Computed properties of PtCu5 (P-62m)

This crystal was built from PtAg5 (P-62m; itself a constructed crystal) by replacing Ag by Cu.

Method
Our DFT code relaxed the cell in r2SCAN, with our DFT code's soft PAW datasets, plane waves to 500 eV, Gaussian smearing of 0.1 eV. A copy was also relaxed with PBEsol (our DFT code).

Computing times, on virtual CPUs of a shared AMD EPYC server
Method | k-points | One run
r2SCAN (our DFT code) | 8×8×8 | 59 s on 1 CPU
PBEsol (our DFT code) | 8×8×8 | 36 s on 1 CPU
v2-sregTM (VASP) | 8×8×8 | not given
MS2 (GPAW) | 8×8×8 | not given
HSE06 (our DFT code) | 7×7×7 | 1.8 min on 4 CPUs
One run is the wall time to compute the 6-atom cell from scratch, at fixed geometry with those k-points, plus any analysis of its bands, orbitals and charges, which differs between methods.

The plasma energy is the unscreened one, from the bands' slopes on the Fermi surface, which was sampled on a fine grid of its own, and not on the k-mesh. It is not the plasmon's energy, which is shifted by transitions between bands. Among metals that have been measured, Drude fits to optical data mostly come within 10% of such values for simple and noble metals. They are up to about 40% lower for transition metals and their compounds, and lower still for strongly correlated ones. The mean over directions is a root mean square. Spin-orbit coupling can matter with Pt: in tests on metals with 5d elements, it lowered the plasma energy by 5% typically and 17% at most. The resistivity is only the part that phonons cause in a perfect, ordered crystal, by the Boltzmann equation with harmonic phonons and no thermal expansion. In tests, half of 74 compounds measured 1.1 to 2 times r2SCAN's value, or 1.2 to 2.1 times PBEsol's, in part from their defects. A quarter measured more, carbides often several times as much, and a few about a third less than was computed. Spin-orbit coupling is left out, and can matter with Pt: in tests with Ta, W, Re, Ir and Pt, leaving it out put the resistivity 4 to 36% low. The mean over directions is the inverse of the mean conductivity, and is near a polycrystal's value.

Structure
The crystal is hexagonal (P-62m). Its primitive cell in extended XYZ format, in Å:
6
Lattice="4.4782 0 0 -2.2391 3.8783 0 0 0 4.2228" pbc="T T T"
Cu 2.239 1.293 0
Cu 0 2.586 0
Cu -1.481 2.565 2.111
Cu 2.961 0 2.111
Cu 0.758 1.314 2.111
Pt 0 0 0

Properties
Property | Method and value
Formation energy (eV/atom) | r2SCAN gives −0.083, PBEsol gives −0.065
Volume per atom (Å³) | r2SCAN gives 12.22, PBEsol gives 12.06
Resistivity from phonons at 300 K (mean over directions), in μΩ cm | r2SCAN gives 3.66, PBEsol gives 3.68
Drude plasma energy (mean over directions), in eV | r2SCAN gives 6.87, PBEsol gives 6.73

It has no band gap in r2SCAN. It has none in HSE06 either.

Stability
At 0 K, r2SCAN finds no imaginary vibration in a supercell of 72 atoms.